Relaxed structures from a DFT study of interstitial Ni inside the layer in free-standing monolayer 2H-WS2

They can include metastable forms and reference structures, such as a clean host or a free molecule. Learned potentials proposed many of the starting structures, and made any amorphous part.

A slab (NiS72W36, charge +2), relaxed in r2SCAN+rVV10:
109
Lattice="19.0199 0 0 -9.5099 16.4717 0 0 0 19" pbc="T T F"
S 0.099 2.292 7.513
S 7.575 15.241 7.513
S 15.942 1.778 7.713
S 12.655 1.821 7.803
S 14.26 4.602 7.803
S -1.596 4.778 7.764
S 4.575 15.465 7.764
S 6.336 1.827 7.942
S 9.485 1.827 7.882
S 4.776 4.571 7.947
S 7.919 4.578 7.917
S 11.078 4.586 7.858
S 1.659 4.703 7.882
S 3.195 7.348 7.941
S 6.346 7.318 7.944
S 9.505 7.326 7.917
S 12.67 7.345 7.882
S -3.18 7.388 7.872
S 0.021 7.395 7.894
S 4.745 10.032 7.941
S -4.759 10.093 7.925
S -1.591 10.094 7.92
S 1.58 10.069 7.93
S 7.94 10.051 7.948
S 11.096 10.072 7.942
S 6.266 12.684 7.883
S -0.027 12.803 7.92
S 3.117 12.757 7.894
S -1.61 15.548 7.925
S 1.522 15.533 7.873
S 3.208 1.773 7.975
S -6.351 12.842 8.027
S -3.185 12.821 7.953
S 9.579 12.807 7.975
S -4.786 15.551 8.027
S -8.065 15.638 8.245
W 18.27 0.433 8.524
W 14.288 2.733 9.314
W -1.548 2.939 9.25
W 6.191 16.343 9.251
W 11.105 2.744 9.406
W 1.635 2.831 9.38
W -3.18 5.523 9.391
W -0.007 5.549 9.419
W 12.687 5.483 9.406
W 7.876 13.641 9.38
W 4.701 13.704 9.419
W 3.137 16.465 9.391
W 6.369 0.009 9.52
W 9.504 0.003 9.458
W 4.769 2.744 9.523
W 7.937 2.748 9.481
W 3.199 5.522 9.5
W 6.356 5.491 9.504
W 9.521 5.485 9.463
W 4.766 8.23 9.519
W 7.933 8.223 9.504
W 11.099 8.225 9.481
W 14.259 8.241 9.458
W -1.588 8.256 9.464
W 1.592 8.253 9.496
W 6.327 10.941 9.5
W -3.168 10.982 9.502
W -0.005 10.984 9.494
W 3.159 10.968 9.496
W 9.519 10.971 9.523
W 12.687 10.952 9.52
W -1.584 13.725 9.502
W 1.566 13.72 9.464
W -4.724 13.709 9.567
W -7.874 13.709 9.679
W -6.299 16.437 9.679
Ni -9.005 16.181 10.247
S -0.027 1.83 10.742
S 7.912 15.581 10.742
S 15.905 1.799 10.784
S 12.736 1.844 10.925
S 14.281 4.521 10.925
S 9.554 1.84 11.013
S -1.602 4.599 10.962
S 1.564 4.601 10.997
S 7.958 4.572 11.049
S 11.13 4.556 10.988
S -3.179 7.306 11.005
S -0.012 7.329 11.031
S 9.53 7.295 11.049
S 12.694 7.279 11.012
S 3.157 12.818 11.031
S 6.307 12.818 10.997
S 1.594 15.573 11.005
S 4.727 15.561 10.962
S 6.376 1.846 11.076
S 3.144 1.893 11.089
S 4.771 4.585 11.074
S 3.169 7.332 11.078
S 6.358 7.311 11.079
S -4.738 10.027 11.061
S 7.925 10.049 11.074
S 11.1 10.028 11.076
S -1.583 10.056 11.056
S 1.576 10.071 11.067
S 4.745 10.062 11.078
S -6.264 12.705 11.138
S -3.126 12.787 11.096
S 0.01 12.815 11.056
S 9.442 12.804 11.089
S -4.624 15.545 11.138
S -1.543 15.562 11.061
S -7.543 15.336 11.487

A slab (NiS72W36, net moment 2 μB), relaxed in r2SCAN+rVV10:
109
Lattice="19.0199 0 0 -9.5099 16.4717 0 0 0 19" pbc="T T F"
S 0.104 2.291 7.489
S 7.652 15.268 7.576
S 15.939 1.776 7.735
S -1.592 4.808 7.727
S 12.666 1.813 7.798
S 11.079 4.577 7.842
S 14.264 4.597 7.785
S -3.18 7.403 7.841
S 4.613 15.466 7.769
S 6.324 1.824 7.93
S 9.486 1.823 7.868
S 4.765 4.562 7.934
S 7.913 4.57 7.901
S 1.653 4.695 7.871
S 3.193 7.347 7.92
S 6.34 7.311 7.927
S 9.502 7.318 7.897
S 12.671 7.34 7.857
S 0.026 7.409 7.865
S 4.749 10.037 7.924
S 7.933 10.045 7.931
S -4.759 10.099 7.894
S -1.587 10.106 7.889
S 1.586 10.08 7.905
S 11.097 10.062 7.919
S 6.282 12.699 7.874
S -3.189 12.83 7.93
S -0.02 12.811 7.897
S 3.131 12.767 7.884
S 1.537 15.534 7.861
S -1.612 15.55 7.905
S 3.188 1.759 7.981
S -6.353 12.838 7.997
S 9.576 12.783 7.961
S -4.808 15.557 8.014
S -8.113 15.641 8.293
W 18.257 0.519 8.665
W -1.544 2.997 9.231
W 14.295 2.734 9.308
W 6.208 16.332 9.282
W 9.505 -0.001 9.44
W 11.108 2.737 9.391
W 1.609 2.839 9.385
W -3.178 5.546 9.362
W 9.518 5.479 9.442
W 12.69 5.482 9.383
W -0.008 5.573 9.395
W -4.759 8.249 9.427
W -1.586 8.271 9.433
W 7.886 13.604 9.401
W 1.57 13.72 9.448
W 4.713 13.702 9.421
W 3.149 16.456 9.387
W 6.361 0.001 9.502
W 4.759 2.742 9.512
W 7.933 2.742 9.464
W 3.19 5.526 9.483
W 6.348 5.484 9.486
W 4.761 8.231 9.498
W 7.93 8.215 9.484
W 11.1 8.217 9.455
W 1.592 8.264 9.471
W 6.325 10.945 9.487
W 9.521 10.949 9.503
W -3.167 10.986 9.472
W -0.003 10.992 9.467
W 3.161 10.971 9.477
W 12.693 10.953 9.492
W -4.733 13.709 9.546
W -1.583 13.727 9.478
W -7.887 13.663 9.647
W -6.305 16.436 9.684
Ni -8.959 16.261 10.33
S 15.915 1.817 10.78
S -0.067 1.903 10.771
S 7.947 15.555 10.787
S 12.739 1.842 10.914
S 14.289 4.534 10.903
S -1.608 4.648 10.944
S 9.552 1.835 10.994
S 1.555 4.621 10.988
S 7.954 4.567 11.028
S 11.133 4.554 10.965
S -3.178 7.326 10.973
S -0.012 7.349 11.004
S 9.53 7.289 11.024
S 12.699 7.28 10.984
S -4.736 10.031 11.031
S -1.583 10.066 11.026
S 1.575 10.078 11.042
S 0.008 12.817 11.033
S 3.156 12.815 11.017
S 6.306 12.804 11.011
S 4.725 15.55 10.974
S -1.546 15.559 11.039
S 1.593 15.569 10.99
S 6.369 1.84 11.057
S 3.133 1.893 11.079
S 4.762 4.585 11.057
S 3.163 7.338 11.055
S 6.352 7.306 11.056
S 7.923 10.035 11.055
S 11.108 10.016 11.05
S 4.743 10.06 11.059
S -6.267 12.7 11.118
S -3.129 12.788 11.067
S 9.453 12.767 11.076
S -4.63 15.537 11.125
S -7.534 15.301 11.511

A slab (NiS72W36, charge +1, net moment 1 μB), relaxed in r2SCAN+rVV10:
109
Lattice="19.0199 0 0 -9.5099 16.4717 0 0 0 19" pbc="T T F"
S -7.515 15.32 7.731
S 6.353 1.823 7.932
S 9.492 1.838 7.927
S 12.613 1.856 7.926
S 15.729 1.9 7.937
S -0.139 2.002 7.87
S 4.748 4.553 7.934
S 7.909 4.582 7.93
S 11.058 4.597 7.928
S 14.209 4.62 7.926
S -1.647 4.675 7.907
S -3.168 7.339 7.922
S 0.017 7.316 7.928
S 3.181 7.305 7.931
S 6.341 7.32 7.932
S 9.496 7.332 7.93
S 12.664 7.333 7.927
S -4.691 10.013 7.92
S -1.535 10.039 7.924
S 1.617 10.047 7.929
S 4.774 10.064 7.931
S 7.941 10.084 7.934
S 11.107 10.059 7.932
S -6.177 12.663 7.915
S -3.071 12.754 7.923
S 0.048 12.781 7.924
S 3.182 12.799 7.928
S -4.545 15.49 7.915
S -1.506 15.527 7.92
S 1.57 15.546 7.922
S 4.637 15.561 7.907
S 7.706 15.59 7.869
S 3.163 1.768 7.956
S 1.574 4.556 7.951
S 6.35 12.83 7.95
S 9.559 12.85 7.957
W 9.53 -0.001 9.495
W 12.614 0.015 9.495
W 15.648 0.025 9.495
W 18.396 0.359 9.497
W 1.524 2.717 9.497
W 4.752 2.72 9.496
W 7.918 2.751 9.496
W 11.051 2.767 9.495
W 14.172 2.799 9.495
W 17.312 2.907 9.495
W -0.027 5.501 9.496
W 3.17 5.476 9.496
W 6.329 5.487 9.496
W 9.485 5.505 9.495
W 12.639 5.517 9.495
W 15.804 5.54 9.495
W -4.744 8.219 9.495
W -1.566 8.226 9.495
W 1.603 8.222 9.496
W 4.763 8.231 9.496
W 7.923 8.247 9.496
W 11.086 8.239 9.496
W -6.262 10.891 9.496
W -3.108 10.935 9.496
W 0.04 10.958 9.495
W 3.191 10.972 9.496
W 6.353 10.988 9.496
W 9.53 10.997 9.496
W -7.712 13.544 9.498
W -4.628 13.653 9.496
W -1.514 13.695 9.496
W 1.603 13.714 9.495
W 4.731 13.744 9.496
W 7.917 13.793 9.497
Ni -8.38 15.821 9.502
W -6.074 16.379 9.498
W -3.052 16.449 9.496
S 3.164 1.769 11.038
S 1.573 4.557 11.041
S 6.349 12.83 11.042
S 9.559 12.849 11.037
S 6.354 1.823 11.06
S 9.492 1.838 11.063
S 12.613 1.856 11.064
S 15.728 1.9 11.053
S -0.141 2.003 11.123
S 4.748 4.554 11.058
S 7.909 4.582 11.061
S 11.059 4.597 11.062
S 14.209 4.62 11.064
S -1.648 4.675 11.083
S -3.169 7.339 11.068
S 0.017 7.316 11.063
S 3.181 7.305 11.06
S 6.342 7.32 11.059
S 9.497 7.331 11.061
S 12.664 7.333 11.063
S -4.69 10.012 11.071
S -1.535 10.039 11.067
S 1.617 10.047 11.062
S 4.774 10.064 11.06
S 7.94 10.084 11.058
S 11.108 10.058 11.06
S -6.176 12.662 11.078
S -3.07 12.754 11.068
S 0.049 12.781 11.067
S 3.182 12.799 11.063
S -4.543 15.489 11.078
S -1.506 15.527 11.071
S 1.57 15.546 11.068
S 4.637 15.561 11.083
S 7.704 15.591 11.124
S -7.509 15.317 11.269

A slab (NiS72W36, charge +2), relaxed in HSE06:
109
Lattice="18.9535 0 0 -9.4768 16.4142 0 0 0 19" pbc="T T F"
S 0.102 2.291 7.523
S 7.543 15.18 7.523
S 15.908 1.759 7.706
S 12.613 1.812 7.791
S 11.038 4.57 7.847
S 14.214 4.585 7.791
S -1.585 4.768 7.758
S 4.555 15.403 7.758
S 6.31 1.823 7.934
S 9.45 1.821 7.872
S 4.758 4.556 7.944
S 7.889 4.563 7.909
S 1.654 4.69 7.88
S 3.183 7.323 7.937
S 6.322 7.293 7.94
S 9.47 7.301 7.909
S 12.625 7.32 7.872
S -3.169 7.364 7.862
S 0.021 7.372 7.888
S 1.573 10.034 7.923
S 4.726 9.996 7.937
S 7.91 10.016 7.944
S 11.053 10.038 7.934
S -4.746 10.06 7.914
S -1.586 10.06 7.91
S 6.242 12.637 7.88
S 3.103 12.71 7.888
S -3.178 12.778 7.941
S -0.028 12.758 7.91
S -1.608 15.494 7.914
S 1.515 15.476 7.862
S 3.196 1.77 7.974
S -6.337 12.802 8.021
S 9.542 12.762 7.974
S -4.778 15.502 8.021
S -8.041 15.586 8.233
W 18.21 0.429 8.534
W -1.539 2.933 9.242
W 6.167 16.28 9.242
W 14.243 2.72 9.297
W 9.468 0.003 9.442
W 11.068 2.733 9.389
W 1.63 2.826 9.376
W -3.169 5.506 9.377
W -0.006 5.535 9.411
W 9.488 5.465 9.449
W 12.644 5.463 9.389
W 14.209 8.213 9.442
W 7.844 13.59 9.376
W 4.68 13.652 9.411
W 3.124 16.406 9.377
W 6.344 0.01 9.506
W 4.752 2.735 9.515
W 7.909 2.739 9.467
W 3.186 5.507 9.492
W 6.333 5.471 9.494
W -1.584 8.23 9.451
W 1.585 8.226 9.487
W 4.748 8.202 9.51
W 7.905 8.194 9.494
W 11.059 8.196 9.467
W -3.159 10.945 9.486
W -0.007 10.947 9.481
W 3.145 10.929 9.487
W 6.301 10.901 9.492
W 9.484 10.931 9.515
W 12.641 10.915 9.505
W -1.582 13.677 9.487
W 1.558 13.671 9.451
W -4.709 13.662 9.552
W -7.853 13.67 9.674
W -6.288 16.381 9.674
Ni -8.985 16.13 10.308
S -0.031 1.832 10.729
S 7.874 15.525 10.729
S 15.855 1.789 10.763
S 12.695 1.839 10.903
S 14.232 4.501 10.903
S -1.6 4.591 10.947
S 4.701 15.504 10.947
S 9.522 1.833 10.992
S 11.094 4.538 10.967
S 1.558 4.592 10.987
S 7.932 4.555 11.032
S -3.171 7.283 10.986
S -0.015 7.309 11.017
S 9.498 7.267 11.032
S 12.65 7.251 10.992
S -4.723 9.993 11.041
S -1.581 10.024 11.038
S 0.005 12.772 11.038
S 3.14 12.773 11.017
S 6.279 12.769 10.987
S -1.539 15.508 11.041
S 1.584 15.519 10.986
S 6.356 1.838 11.06
S 3.133 1.893 11.078
S 4.755 4.571 11.061
S 3.156 7.31 11.066
S 6.336 7.285 11.065
S 1.566 10.038 11.052
S 4.725 10.026 11.066
S 7.895 10.011 11.061
S 11.063 9.991 11.06
S -6.241 12.659 11.119
S -3.117 12.743 11.076
S 9.405 12.755 11.078
S -4.606 15.49 11.119
S -7.491 15.268 11.477

A slab (NiS72W36, charge -2), relaxed in r2SCAN+rVV10:
109
Lattice="19.0199 0 0 -9.5099 16.4717 0 0 0 19" pbc="T T F"
Ni 17.436 0.915 7.6
S 0.139 1.91 8.098
S 15.716 1.91 8.098
S 7.928 15.4 8.098
S 3.217 1.839 8.237
S 12.637 1.839 8.24
S -1.583 4.615 8.198
S 1.616 4.612 8.237
S 14.237 4.612 8.238
S 0.008 7.339 8.249
S 3.159 12.798 8.249
S 6.326 12.77 8.24
S 9.528 12.769 8.239
S -7.889 15.538 8.198
S 4.723 15.538 8.198
S -4.735 15.553 8.249
S 1.569 15.553 8.249
S 6.355 1.834 8.27
S 9.5 1.833 8.269
S 4.772 4.585 8.271
S 7.927 4.58 8.282
S 11.081 4.585 8.271
S -3.173 7.339 8.25
S 3.181 7.331 8.27
S 6.345 7.319 8.282
S 9.509 7.32 8.283
S 12.673 7.33 8.269
S 7.927 10.049 8.271
S -4.752 10.067 8.264
S -1.583 10.072 8.261
S 1.586 10.068 8.263
S 4.753 10.055 8.269
S 11.1 10.054 8.269
S -6.325 12.798 8.25
S -3.163 12.809 8.261
S -0.002 12.81 8.262
S -1.583 15.556 8.263
W -1.584 2.757 9.698
W -9.499 16.466 9.698
W 6.333 16.467 9.698
W 3.177 0.001 9.785
W 4.766 2.75 9.821
W 7.929 2.749 9.835
W 11.085 2.75 9.821
W 1.621 2.766 9.778
W 14.24 2.765 9.778
W -3.172 5.494 9.786
W 0.005 5.495 9.785
W 3.179 5.497 9.821
W 6.344 5.492 9.84
W 9.509 5.491 9.841
W 12.673 5.499 9.822
W -4.755 8.24 9.822
W -1.581 8.24 9.812
W 1.585 8.241 9.821
W 4.76 8.238 9.836
W 7.926 8.234 9.841
W 11.097 8.237 9.836
W -6.336 10.979 9.822
W -3.168 10.982 9.822
W 0.002 10.981 9.821
W 3.169 10.981 9.821
W 6.339 10.969 9.821
W 9.514 10.97 9.822
W -7.922 13.723 9.786
W -4.749 13.728 9.812
W -1.584 13.728 9.821
W 1.587 13.728 9.812
W 4.752 13.723 9.786
W 7.93 13.694 9.778
W -3.166 16.469 9.821
W 0 16.47 9.821
W 3.166 16.47 9.786
S -0.012 1.823 11.251
S 15.868 1.821 11.253
S -1.583 4.543 11.313
S -7.951 15.575 11.313
S 4.786 15.574 11.313
S 7.927 15.576 11.254
S 3.165 1.825 11.353
S 6.34 1.825 11.385
S 9.514 1.825 11.386
S 12.69 1.825 11.352
S 1.578 4.573 11.354
S 4.752 4.573 11.388
S 7.926 4.574 11.4
S 11.101 4.573 11.389
S 14.275 4.573 11.354
S -3.163 7.308 11.364
S -0.003 7.308 11.365
S 3.166 7.323 11.385
S 6.34 7.322 11.4
S 9.514 7.322 11.399
S 12.688 7.322 11.387
S -4.751 10.068 11.381
S -1.583 10.063 11.377
S 1.585 10.068 11.381
S 4.753 10.072 11.387
S 7.927 10.072 11.389
S 11.1 10.072 11.387
S -6.346 12.823 11.364
S -3.171 12.814 11.377
S 0.006 12.814 11.376
S 3.181 12.823 11.365
S 6.341 12.822 11.352
S 9.513 12.821 11.354
S -4.767 15.56 11.365
S -1.583 15.555 11.381
S 1.601 15.559 11.365

A slab (NiS72W36, charge -2, net moment 2 μB), relaxed in r2SCAN+rVV10:
109
Lattice="19.0199 0 0 -9.5099 16.4717 0 0 0 19" pbc="T T F"
Ni 17.434 0.915 7.604
S 0.138 1.909 8.094
S 15.711 1.909 8.095
S 7.925 15.396 8.094
S 3.213 1.837 8.236
S 12.636 1.837 8.234
S -1.586 4.614 8.195
S 1.614 4.609 8.234
S 14.236 4.609 8.234
S -3.175 7.337 8.245
S 0.004 7.338 8.246
S -6.327 12.797 8.245
S 3.157 12.797 8.246
S 6.324 12.767 8.234
S 9.525 12.769 8.235
S -7.891 15.536 8.195
S 4.72 15.536 8.195
S -4.737 15.551 8.245
S 1.567 15.551 8.245
S 6.352 1.832 8.265
S 9.497 1.832 8.266
S 4.769 4.583 8.268
S 7.925 4.578 8.277
S 11.08 4.583 8.268
S 3.178 7.329 8.265
S 6.342 7.318 8.278
S 9.507 7.318 8.277
S 12.671 7.329 8.266
S 7.924 10.048 8.267
S -4.755 10.066 8.26
S -1.585 10.071 8.256
S 1.584 10.066 8.261
S 4.751 10.053 8.265
S 11.098 10.053 8.265
S -3.166 12.808 8.257
S -0.005 12.808 8.256
S -1.586 15.555 8.26
W -1.583 2.755 9.694
W -9.502 16.466 9.694
W 6.332 16.464 9.694
W 12.673 0 9.782
W 4.766 2.747 9.818
W 7.923 2.747 9.831
W 11.086 2.746 9.817
W 1.613 2.764 9.775
W 14.232 2.764 9.775
W 0.004 5.493 9.782
W 3.176 5.497 9.818
W 6.344 5.49 9.836
W 9.505 5.492 9.836
W 12.674 5.496 9.817
W 15.845 5.495 9.782
W -4.754 8.237 9.817
W -1.587 8.239 9.808
W 1.585 8.237 9.817
W 4.754 8.235 9.832
W 7.926 8.231 9.836
W 11.092 8.236 9.831
W -6.339 10.98 9.817
W -3.169 10.98 9.817
W -0.002 10.981 9.817
W 3.169 10.978 9.817
W 6.336 10.97 9.817
W 9.514 10.969 9.817
W -7.921 13.72 9.782
W -4.755 13.726 9.808
W -1.584 13.725 9.817
W 1.581 13.726 9.808
W 4.753 13.72 9.782
W 7.922 13.692 9.774
W -6.333 16.469 9.782
W -3.169 16.469 9.817
W -0.001 16.468 9.817
S -0.016 1.82 11.249
S 15.865 1.82 11.247
S 7.925 15.574 11.249
S 3.161 1.824 11.349
S -1.586 4.542 11.309
S 9.51 12.82 11.349
S -7.954 15.572 11.309
S 4.783 15.572 11.309
S 6.337 1.823 11.383
S 9.512 1.824 11.381
S 12.687 1.823 11.35
S 1.576 4.571 11.351
S 4.75 4.572 11.384
S 7.925 4.572 11.396
S 11.099 4.572 11.383
S 14.274 4.571 11.351
S -3.165 7.307 11.361
S -0.006 7.307 11.36
S 3.164 7.321 11.383
S 6.337 7.321 11.395
S 9.512 7.321 11.395
S 12.685 7.321 11.382
S -4.753 10.067 11.376
S -1.585 10.062 11.373
S 1.583 10.066 11.376
S 4.751 10.07 11.383
S 7.925 10.071 11.384
S 11.099 10.07 11.383
S -6.349 12.821 11.361
S -3.174 12.813 11.372
S 0.003 12.812 11.373
S 3.178 12.822 11.36
S 6.338 12.82 11.351
S -4.769 15.558 11.362
S -1.585 15.554 11.376
S 1.599 15.558 11.361

A slab (NiS72W36, charge -2), relaxed in r2SCAN+rVV10:
109
Lattice="19.0199 0 0 -9.5099 16.4717 0 0 0 19" pbc="T T F"
S 6.335 1.83 7.448
S 9.509 1.83 7.448
S 12.684 1.831 7.449
S 4.753 4.57 7.448
S 7.925 4.575 7.445
S 11.094 4.575 7.445
S 14.265 4.57 7.448
S -3.171 7.317 7.445
S -0.001 7.316 7.449
S 3.17 7.318 7.445
S 6.34 7.319 7.448
S 9.509 7.319 7.445
S 12.678 7.319 7.448
S -4.758 10.066 7.445
S -1.585 10.065 7.443
S 1.584 10.065 7.443
S 4.757 10.066 7.444
S 7.928 10.068 7.448
S 11.091 10.068 7.448
S -3.174 12.812 7.449
S -0.001 12.81 7.443
S 3.173 12.812 7.449
S -1.587 15.557 7.445
S 1.586 15.557 7.445
S -0.001 1.817 7.466
S 3.164 1.826 7.468
S 15.855 1.826 7.468
S -1.585 4.568 7.454
S 1.583 4.569 7.454
S -6.346 12.814 7.455
S 6.344 12.814 7.454
S 9.509 12.817 7.468
S -7.936 15.561 7.466
S -4.761 15.558 7.454
S 4.76 15.558 7.454
S 7.934 15.561 7.466
W -0.001 -0.001 9.017
W 6.342 0.001 9.007
W 12.676 0.002 9.008
W -1.577 2.746 9.025
W 1.576 2.746 9.025
W 4.763 2.749 9.013
W 7.919 2.747 9.005
W 11.099 2.747 9.005
W 14.256 2.749 9.013
W -0.001 5.485 9.011
W 3.173 5.491 9.007
W 6.339 5.484 9.005
W 9.509 5.49 9.004
W 12.68 5.484 9.005
W 15.846 5.49 9.007
W -4.751 8.237 9.003
W -1.59 8.237 9.003
W 1.589 8.237 9.003
W 4.75 8.238 9.003
W 7.928 8.238 9.005
W 11.09 8.238 9.005
W -3.171 10.975 9.003
W -0.001 10.98 9.002
W 3.17 10.975 9.003
W 6.34 10.976 9.007
W 9.51 10.97 9.013
W 12.678 10.976 9.007
W -7.92 13.732 9.025
W -4.759 13.728 9.011
W -1.582 13.728 9.003
W 1.58 13.728 9.003
W 4.758 13.728 9.011
W 7.918 13.732 9.025
W -6.343 16.462 9.025
W 0 16.466 9.003
W 6.342 16.462 9.025
S 3.171 1.83 10.579
S 6.343 1.83 10.569
S 9.509 1.829 10.561
S 12.676 1.831 10.569
S 15.847 1.83 10.579
S -0.001 1.886 10.641
S -1.591 4.587 10.573
S 1.59 4.587 10.573
S 4.757 4.577 10.569
S 7.926 4.576 10.564
S 11.092 4.576 10.564
S 14.262 4.577 10.569
S -3.172 7.323 10.564
S -0.001 7.323 10.562
S 3.17 7.323 10.564
S 6.339 7.32 10.561
S 9.509 7.318 10.564
S 12.679 7.32 10.561
S -4.753 10.063 10.564
S -1.584 10.066 10.562
S 1.582 10.066 10.562
S 4.752 10.063 10.564
S 7.924 10.061 10.569
S 11.095 10.061 10.569
S -6.332 12.799 10.573
S -3.168 12.809 10.562
S -0.001 12.808 10.562
S 3.166 12.808 10.562
S 6.331 12.799 10.573
S 9.509 12.808 10.579
S -7.876 15.527 10.641
S 7.875 15.528 10.642
S -4.742 15.554 10.573
S -1.583 15.555 10.564
S 1.581 15.555 10.564
S 4.741 15.554 10.573
Ni -0.001 -0.001 11.557

A slab (NiS72W36), relaxed in r2SCAN+rVV10:
109
Lattice="19.0199 0 0 -9.5099 16.4717 0 0 0 19" pbc="T T F"
Ni 0 -0.001 7.452
S 3.178 1.834 8.4
S 6.347 1.83 8.414
S 9.511 1.829 8.419
S 12.675 1.83 8.414
S 15.844 1.834 8.4
S 0.001 1.896 8.354
S -1.59 4.589 8.41
S 1.591 4.588 8.41
S 4.758 4.58 8.414
S 7.926 4.576 8.418
S 11.094 4.576 8.418
S 14.262 4.581 8.414
S -3.17 7.326 8.418
S 0 7.326 8.418
S 3.17 7.325 8.419
S 6.339 7.321 8.419
S 9.51 7.319 8.418
S 12.68 7.321 8.419
S -4.751 10.064 8.419
S -1.583 10.067 8.421
S 1.584 10.067 8.421
S 4.751 10.063 8.419
S 7.922 10.061 8.414
S 11.097 10.061 8.414
S -6.331 12.8 8.41
S -3.165 12.809 8.418
S 0.001 12.81 8.422
S 3.166 12.809 8.419
S 6.332 12.8 8.411
S 9.51 12.803 8.401
S -7.867 15.523 8.354
S 7.868 15.523 8.354
S -4.74 15.555 8.41
S -1.58 15.554 8.419
S 1.582 15.555 8.419
S 4.742 15.555 8.411
W 0 0 9.973
W 3.179 0.006 9.962
W 6.345 0 9.979
W 9.511 0 9.983
W 12.678 0 9.979
W 15.842 0.006 9.963
W 1.595 2.749 9.962
W 4.758 2.746 9.971
W 7.927 2.745 9.98
W 11.095 2.746 9.98
W 14.264 2.747 9.971
W 17.426 2.75 9.962
W -3.171 5.494 9.978
W 0 5.492 9.975
W 3.172 5.493 9.978
W 6.341 5.49 9.98
W 9.51 5.49 9.981
W 12.679 5.491 9.98
W -4.755 8.236 9.982
W -1.585 8.237 9.983
W 1.585 8.237 9.983
W 4.755 8.235 9.983
W 7.925 8.235 9.98
W 11.095 8.235 9.98
W -6.338 10.978 9.978
W -3.169 10.981 9.983
W 0.001 10.981 9.985
W 3.169 10.98 9.984
W 6.338 10.978 9.979
W 9.51 10.979 9.971
W -4.753 13.725 9.975
W -1.583 13.726 9.983
W 1.585 13.726 9.984
W 4.754 13.726 9.975
W 7.926 13.716 9.963
W 11.094 13.716 9.963
S 0.001 1.826 11.515
S 3.17 1.829 11.529
S 6.338 1.831 11.54
S 9.511 1.831 11.544
S 12.684 1.832 11.54
S 15.852 1.83 11.529
S -1.585 4.572 11.535
S 1.585 4.572 11.536
S 4.755 4.572 11.54
S 7.925 4.575 11.544
S 11.096 4.575 11.544
S 14.266 4.573 11.54
S -3.17 7.32 11.545
S 0 7.317 11.543
S 3.17 7.319 11.545
S 6.341 7.32 11.544
S 9.51 7.321 11.544
S 12.679 7.321 11.544
S -4.756 10.066 11.545
S -1.585 10.066 11.547
S 1.586 10.065 11.548
S 4.756 10.066 11.546
S 7.927 10.067 11.54
S 11.092 10.068 11.54
S -6.342 12.813 11.536
S -3.172 12.813 11.544
S 0.001 12.812 11.548
S 3.173 12.813 11.544
S 6.343 12.813 11.537
S 9.51 12.813 11.529
S -7.928 15.559 11.516
S -4.757 15.558 11.536
S -1.584 15.557 11.545
S 1.587 15.557 11.546
S 4.759 15.558 11.536
S 7.929 15.559 11.516

A slab (NiS72W36), relaxed in HSE06:
109
Lattice="18.9535 0 0 -9.4768 16.4142 0 0 0 19" pbc="T T F"
Ni 0.003 -0.001 7.441
S 3.169 1.828 8.422
S 6.325 1.823 8.436
S 9.478 1.823 8.44
S 12.631 1.824 8.435
S 15.788 1.828 8.421
S 0.001 1.891 8.378
S -1.585 4.572 8.431
S 1.585 4.572 8.431
S 4.742 4.564 8.436
S 7.899 4.56 8.44
S 11.056 4.56 8.44
S 14.212 4.565 8.435
S -3.16 7.3 8.44
S 0 7.3 8.439
S 3.159 7.298 8.44
S 6.317 7.295 8.44
S 9.477 7.294 8.44
S 12.636 7.296 8.44
S -4.735 10.029 8.44
S -1.578 10.032 8.442
S 1.578 10.031 8.442
S 4.734 10.028 8.44
S 7.894 10.025 8.435
S 11.058 10.026 8.436
S -6.309 12.755 8.432
S -3.154 12.764 8.439
S 0 12.765 8.442
S 3.155 12.764 8.439
S 6.309 12.755 8.431
S 9.477 12.757 8.422
S -7.837 15.468 8.379
S -4.723 15.5 8.431
S -1.574 15.501 8.44
S 1.577 15.501 8.439
S 4.725 15.5 8.431
S 7.84 15.468 8.377
W 0.001 0 9.973
W 3.169 0.006 9.979
W 6.323 0 9.995
W 9.478 0 9.999
W 12.634 0 9.995
W 15.787 0.006 9.978
W 1.59 2.74 9.979
W 4.742 2.736 9.988
W 7.899 2.736 9.997
W 11.057 2.736 9.997
W 14.214 2.737 9.987
W 17.365 2.74 9.978
W -3.16 5.475 9.995
W 0 5.473 9.991
W 3.161 5.473 9.995
W 6.319 5.471 9.997
W 9.477 5.471 9.998
W 12.635 5.472 9.997
W -4.739 8.207 9.999
W -1.58 8.208 9.999
W 1.579 8.207 9.999
W 4.738 8.206 9.999
W 7.897 8.206 9.997
W 11.056 8.206 9.997
W -6.317 10.94 9.995
W -3.158 10.942 9.999
W 0 10.943 10.001
W 3.158 10.942 9.999
W 6.315 10.939 9.995
W 9.476 10.94 9.988
W -4.737 13.677 9.992
W -1.578 13.678 9.999
W 1.579 13.678 9.999
W 4.737 13.678 9.991
W 7.898 13.668 9.978
W 11.055 13.668 9.979
S 0.001 1.815 11.522
S 3.159 1.823 11.541
S 15.797 1.823 11.54
S -1.579 4.556 11.547
S 1.579 4.555 11.547
S -6.321 12.769 11.548
S 6.321 12.768 11.547
S 9.476 12.768 11.54
S -7.904 15.506 11.523
S -4.74 15.504 11.548
S 4.743 15.504 11.547
S 7.905 15.506 11.522
S 6.317 1.824 11.552
S 9.478 1.824 11.557
S 12.64 1.825 11.552
S 4.738 4.556 11.552
S 7.898 4.559 11.556
S 11.057 4.559 11.556
S 14.216 4.557 11.552
S -3.159 7.294 11.557
S 0 7.292 11.555
S 3.159 7.294 11.557
S 6.318 7.294 11.557
S 9.477 7.295 11.556
S 12.635 7.295 11.557
S -4.739 10.031 11.557
S -1.58 10.031 11.559
S 1.58 10.03 11.558
S 4.738 10.031 11.557
S 7.899 10.032 11.552
S 11.053 10.033 11.552
S -3.161 12.768 11.555
S 0.001 12.767 11.559
S 3.162 12.768 11.555
S -1.579 15.503 11.557
S 1.582 15.503 11.557
